Relaxed structures: Cmcm Ca3VN3(100) on P3221 SiO2(10-10)

1 cell of Ca3VN3(100) on 2 of SiO2(10-10), with [001] along [1-210]; the film is strained by +4.3% and −3.4% in the plane and −0.4% along its normal. The learned potential PET-MAD placed the film on the substrate, for up to three pairs of terminations. DFT then relaxed up to 6 Å on each side of the interface, with the rest of the substrate held and the rest of the film rigid, and the same atoms of each slab alone.

The interface (36 Ca, 36 N, 60 O, 30 Si and 12 V atoms), relaxed in r2SCAN+rVV10:
174
Lattice="4.874 0 0 0 10.7655 0 0 0 60.48" pbc="T T F"
O 4.473 4.505 6.972
O 4.473 9.888 6.972
Si 4.843 3.753 8.224
Si 4.843 9.136 8.224
O 4.135 2.419 8.766
O 4.135 7.802 8.766
O 1.075 4.196 9.319
O 1.075 9.578 9.319
O 2.128 1.178 9.91
O 2.128 6.56 9.91
Si 3.595 1.794 10.155
Si 3.595 7.177 10.155
Si 1.16 5.38 10.431
Si 1.16 10.763 10.431
O 4.555 0.599 10.662
O 4.555 5.982 10.662
O 3.562 2.972 11.258
O 3.562 8.355 11.258
O 1.696 4.76 11.815
O 1.696 10.143 11.815
Si 2.619 3.579 12.418
Si 2.619 8.961 12.418
O 1.676 2.396 12.982
O 1.676 7.778 12.982
O 3.544 4.193 13.583
O 3.544 9.575 13.583
O 4.529 1.19 14.151
O 4.529 6.573 14.151
Si 1.132 1.794 14.377
Si 1.132 7.177 14.377
Si 3.569 0 14.677
Si 3.569 5.383 14.677
O 2.092 0.604 14.903
O 2.092 5.987 14.903
O 1.107 2.984 15.471
O 1.107 8.367 15.471
O 4.112 4.779 16.069
O 4.112 10.161 16.069
Si 0.173 3.588 16.637
Si 0.173 8.971 16.637
O 4.112 2.398 17.206
O 4.112 7.781 17.206
O 1.107 4.193 17.804
O 1.107 9.575 17.804
O 2.092 1.19 18.372
O 2.092 6.573 18.372
Si 3.569 1.794 18.598
Si 3.569 7.177 18.598
Si 1.132 0 18.898
Si 1.132 5.383 18.898
O 4.529 0.604 19.124
O 4.529 5.987 19.124
O 3.544 2.984 19.692
O 3.544 8.367 19.692
O 1.675 4.779 20.29
O 1.675 10.161 20.29
Si 2.61 3.588 20.858
Si 2.61 8.971 20.858
O 1.675 2.398 21.427
O 1.675 7.781 21.427
O 3.544 4.193 22.025
O 3.544 9.575 22.025
O 4.529 1.19 22.593
O 4.529 6.573 22.593
Si 1.132 1.794 22.819
Si 1.132 7.177 22.819
Si 3.573 0.005 23.113
Si 3.578 5.378 23.113
O 2.091 0.597 23.323
O 2.102 5.987 23.35
O 1.057 8.358 23.917
O 1.103 2.911 23.992
O 4.147 4.715 24.466
O 4.172 10.266 24.511
Si 0.186 3.572 25.134
Si 0.177 9.038 25.093
O 3.935 7.995 25.629
O 4.14 2.488 25.918
O 1.163 9.567 26.237
O 1.173 4.175 26.306
O 1.755 6.724 26.436
Si 3.285 7.152 26.82
O 4.14 5.718 26.881
O 2.14 1.129 26.984
Si 3.63 1.663 27.22
Si 0.881 5.58 27.171
Si 1.308 10.473 27.615
O 4.693 0.558 27.662
Ca 1.122 2.834 28.332
O 3.416 7.596 28.322
O 3.595 2.737 28.525
N 1.11 5.281 28.822
Ca 3.508 5.153 29.066
Ca 3.413 8.605 30.189
N 1.514 2.075 30.341
V 3.227 1.982 30.546
V 1.042 6.369 30.513
N 0.999 8.1 30.668
Ca 1.021 10.659 30.675
N 3.508 0.259 30.824
N 3.516 3.025 31.975
N 1.044 5.622 32.122
Ca 1.025 3.075 32.316
Ca 3.477 5.607 32.435
Ca 1.035 8.267 32.993
Ca 3.488 10.621 33.116
N 1.053 0.049 33.305
N 3.47 8.178 33.251
N 1.047 2.785 34.849
Ca 3.483 3.007 34.849
N 3.483 5.577 34.849
V 3.483 7.422 34.849
V 1.048 0.939 34.851
Ca 1.047 5.35 34.854
N 1.046 0.133 36.463
N 3.485 8.227 36.464
Ca 3.483 10.764 36.649
Ca 1.047 8.362 36.65
Ca 1.047 2.976 37.283
Ca 3.484 5.383 37.284
N 3.484 2.852 37.471
N 1.047 5.507 37.476
N 3.483 0.195 39.082
V 3.483 2.04 39.082
V 1.048 6.322 39.084
N 1.047 8.167 39.082
Ca 3.483 8.39 39.082
Ca 1.047 10.733 39.087
N 3.485 2.844 40.697
N 1.046 5.516 40.696
Ca 1.047 2.979 40.883
Ca 3.483 5.381 40.882
Ca 3.484 0 41.517
Ca 1.047 8.358 41.516
N 1.047 0.124 41.709
N 3.484 8.235 41.704
V 1.048 0.939 43.317
N 1.047 2.785 43.315
Ca 3.483 3.007 43.315
Ca 1.047 5.35 43.32
N 3.483 5.577 43.315
V 3.483 7.422 43.315
N 1.046 0.133 44.929
N 3.485 8.227 44.93
Ca 1.047 8.362 45.116
Ca 3.483 10.764 45.115
Ca 1.047 2.976 45.749
Ca 3.484 5.383 45.75
N 3.484 2.852 45.937
N 1.047 5.507 45.942
N 3.483 0.195 47.548
V 3.483 2.04 47.548
N 1.047 8.167 47.548
Ca 3.483 8.39 47.548
V 1.048 6.322 47.55
Ca 1.047 10.733 47.553
N 3.476 2.867 49.14
N 1.038 5.503 49.145
Ca 1.04 2.947 49.303
Ca 3.477 5.417 49.305
Ca 1.044 8.355 49.956
Ca 3.482 10.753 49.959
N 1.044 0.159 50.133
N 3.481 8.193 50.128
V 1.047 0.972 51.749
N 1.037 2.798 51.669
Ca 3.477 3.093 51.666
Ca 1.04 5.261 51.678
N 3.474 5.559 51.676
V 3.483 7.384 51.748
N 1.037 0.009 53.248
N 3.474 8.355 53.24
Ca 1.04 8.497 53.536
Ca 3.478 10.627 53.541

The strained slab of Cmcm Ca3VN3(100) alone (36 Ca, 36 N and 12 V atoms), relaxed in r2SCAN+rVV10:
84
Lattice="4.874 0 0 0 10.7655 0 0 0 38.4" pbc="T T F"
Ca 1.014 3.081 6.852
Ca 3.451 5.226 6.854
N 3.449 2.936 7.109
N 1.011 5.37 7.111
V 3.455 1.972 8.622
V 1.018 6.338 8.622
N 3.453 0.151 8.703
N 1.016 8.159 8.702
Ca 3.454 8.454 8.739
Ca 1.018 10.622 8.741
N 3.456 2.783 10.232
N 1.019 5.53 10.233
Ca 1.019 2.947 10.422
Ca 3.456 5.365 10.423
Ca 3.456 0.015 11.097
Ca 1.018 8.295 11.095
N 1.018 0.084 11.26
N 3.455 8.23 11.258
N 1.02 2.761 12.849
Ca 3.456 2.984 12.849
N 3.456 5.554 12.849
V 3.456 7.399 12.85
V 1.022 0.916 12.852
Ca 1.02 5.327 12.854
N 1.019 0.109 14.463
N 3.459 8.204 14.464
Ca 3.457 10.741 14.649
Ca 1.02 8.338 14.65
Ca 1.02 2.952 15.283
Ca 3.457 5.36 15.284
N 3.458 2.829 15.472
N 1.021 5.484 15.476
N 3.456 0.171 17.082
V 3.456 2.016 17.083
V 1.022 6.298 17.084
N 1.02 8.144 17.082
Ca 3.456 8.367 17.082
Ca 1.02 10.71 17.087
N 3.459 2.821 18.697
N 1.019 5.492 18.696
Ca 1.02 2.956 18.883
Ca 3.457 5.358 18.882
Ca 1.02 8.335 19.516
Ca 3.457 10.742 19.517
N 1.021 0.101 19.709
N 3.458 8.211 19.705
V 1.022 0.916 21.317
N 1.02 2.761 21.315
Ca 3.456 2.984 21.315
Ca 1.02 5.327 21.32
N 3.456 5.554 21.315
V 3.456 7.399 21.316
N 1.019 0.109 22.929
N 3.459 8.204 22.93
Ca 1.02 8.338 23.116
Ca 3.457 10.741 23.115
Ca 1.02 2.952 23.749
Ca 3.457 5.36 23.75
N 3.458 2.829 23.938
N 1.021 5.484 23.942
N 3.456 0.171 25.548
V 3.456 2.016 25.549
N 1.02 8.144 25.548
Ca 3.456 8.367 25.548
V 1.022 6.298 25.55
Ca 1.02 10.71 25.553
N 3.45 2.844 27.14
N 1.012 5.48 27.146
Ca 1.014 2.924 27.303
Ca 3.451 5.394 27.305
Ca 1.018 8.331 27.956
Ca 3.455 10.73 27.959
N 1.017 0.136 28.134
N 3.454 8.169 28.128
V 1.02 0.949 29.749
N 1.011 2.775 29.669
Ca 3.451 3.07 29.666
Ca 1.014 5.237 29.678
N 3.447 5.535 29.676
V 3.457 7.361 29.748
N 3.448 8.332 31.24
N 1.01 10.752 31.248
Ca 1.013 8.474 31.536
Ca 3.451 10.604 31.541

The interface (36 Ca, 36 N, 60 O, 30 Si and 12 V atoms), relaxed in r2SCAN+rVV10:
174
Lattice="4.874 0 0 0 10.7655 0 0 0 60.48" pbc="T T F"
O 0.984 3.945 7.224
O 0.984 9.328 7.224
O 2.753 0.761 7.462
O 2.753 6.143 7.462
Si 1.468 5.165 8.013
Si 1.468 10.547 8.013
Si 3.839 1.584 8.231
Si 3.839 6.967 8.231
O 0.406 1.032 8.319
O 0.406 6.415 8.319
O 3.558 2.802 9.175
O 3.558 8.185 9.175
O 1.97 4.863 9.577
O 1.97 10.246 9.577
Si 2.636 3.586 10.272
Si 2.636 8.969 10.272
O 1.626 2.47 10.847
O 1.626 7.852 10.847
O 3.572 4.16 11.459
O 3.572 9.543 11.459
O 4.532 1.18 11.982
O 4.532 6.563 11.982
Si 1.129 1.802 12.227
Si 1.129 7.185 12.227
Si 3.569 0 12.528
Si 3.569 5.383 12.528
O 2.092 0.604 12.754
O 2.092 5.987 12.754
O 1.107 2.984 13.322
O 1.107 8.367 13.322
O 4.112 4.779 13.92
O 4.112 10.161 13.92
Si 0.173 3.588 14.488
Si 0.173 8.971 14.488
O 4.112 2.398 15.056
O 4.112 7.781 15.056
O 1.107 4.193 15.654
O 1.107 9.575 15.654
O 2.092 1.19 16.223
O 2.092 6.573 16.223
Si 3.569 1.794 16.449
Si 3.569 7.177 16.449
Si 1.132 0 16.749
Si 1.132 5.383 16.749
O 4.529 0.604 16.975
O 4.529 5.987 16.975
O 3.544 2.984 17.543
O 3.544 8.367 17.543
O 1.675 4.779 18.141
O 1.675 10.161 18.141
Si 2.61 3.588 18.709
Si 2.61 8.971 18.709
O 1.675 2.398 19.277
O 1.675 7.781 19.277
O 3.544 4.193 19.875
O 3.544 9.575 19.875
O 4.529 1.19 20.444
O 4.529 6.573 20.444
Si 1.132 1.794 20.669
Si 1.132 7.177 20.669
Si 3.569 0 20.97
Si 3.569 5.383 20.97
O 2.092 0.604 21.195
O 2.092 5.987 21.195
O 1.107 2.984 21.764
O 1.107 8.367 21.764
O 4.083 4.741 22.362
O 4.101 10.174 22.368
Si 0.188 8.999 22.914
Si 0.227 3.63 22.957
O 4.143 7.829 23.53
O 4.264 2.387 23.622
O 1.165 4.361 24.039
O 1.136 9.668 24.039
O 2.028 1.338 24.556
O 2.148 6.713 24.824
Si 3.526 1.859 24.945
Si 3.652 7.273 24.96
Si 1.168 0.088 25.122
Si 1.208 5.445 25.258
O 4.392 0.411 25.46
O 4.586 6.061 25.479
O 3.735 8.494 26.048
O 3.607 2.905 26.116
O 1.94 10.336 26.423
O 1.787 4.753 26.563
Si 3.497 9.965 26.715
Si 2.595 3.435 27.339
O 1.44 2.394 27.649
O 4.081 10.297 28.086
Ca 3.251 6.742 28.297
N 3.285 4.246 28.636
N 0.786 6.897 28.673
Ca 0.726 4.667 28.943
Ca 0.855 1.036 29.461
N 3.334 1.483 30.328
V 3.298 3.225 30.296
V 0.934 7.683 30.273
N 1.007 9.48 30.427
Ca 3.403 9.784 30.377
N 0.923 6.649 31.76
N 3.361 4 31.885
Ca 3.365 6.67 32.105
Ca 0.913 4.036 32.193
Ca 3.362 1.337 32.714
Ca 0.946 9.787 32.769
N 0.921 1.455 33.03
N 3.386 9.548 33
V 0.932 2.236 34.597
N 0.93 4.082 34.594
Ca 3.366 4.304 34.594
Ca 0.93 6.647 34.599
N 3.366 6.874 34.594
V 3.366 8.719 34.595
N 0.929 1.43 36.209
N 3.369 9.524 36.21
Ca 3.367 1.295 36.394
Ca 0.93 9.659 36.396
Ca 0.93 4.273 37.028
Ca 3.367 6.68 37.03
N 3.368 4.149 37.217
N 0.931 6.804 37.221
Ca 0.93 1.265 38.832
N 3.366 1.492 38.827
V 3.366 3.337 38.828
V 0.932 7.619 38.83
N 0.93 9.464 38.827
Ca 3.366 9.687 38.827
N 3.369 4.142 40.443
N 0.929 6.813 40.441
Ca 0.93 4.276 40.629
Ca 3.367 6.678 40.627
Ca 3.367 1.297 41.263
Ca 0.93 9.655 41.261
N 3.368 9.532 41.45
N 0.931 1.421 41.454
V 0.932 2.236 43.063
N 0.93 4.082 43.06
Ca 3.366 4.304 43.06
Ca 0.93 6.647 43.065
N 3.366 6.874 43.06
V 3.366 8.719 43.061
N 0.929 1.43 44.675
N 3.369 9.524 44.675
Ca 3.367 1.295 44.86
Ca 0.93 9.659 44.862
Ca 0.93 4.273 45.494
Ca 3.367 6.68 45.495
N 3.368 4.149 45.683
N 0.931 6.804 45.687
Ca 0.93 1.265 47.298
N 3.366 1.492 47.293
V 3.366 3.337 47.294
V 0.932 7.619 47.296
N 0.93 9.464 47.293
Ca 3.366 9.687 47.293
N 3.36 4.164 48.885
N 0.922 6.8 48.891
Ca 0.924 4.244 49.048
Ca 3.361 6.714 49.05
Ca 3.365 1.285 49.704
Ca 0.928 9.652 49.701
N 0.927 1.456 49.879
N 3.364 9.49 49.873
N 0.921 4.095 51.415
Ca 3.361 4.39 51.411
Ca 0.924 6.558 51.424
N 3.357 6.856 51.421
V 0.93 2.269 51.494
V 3.367 8.681 51.493
N 0.92 1.306 52.993
N 3.357 9.653 52.985
Ca 3.361 1.159 53.286
Ca 0.923 9.794 53.281
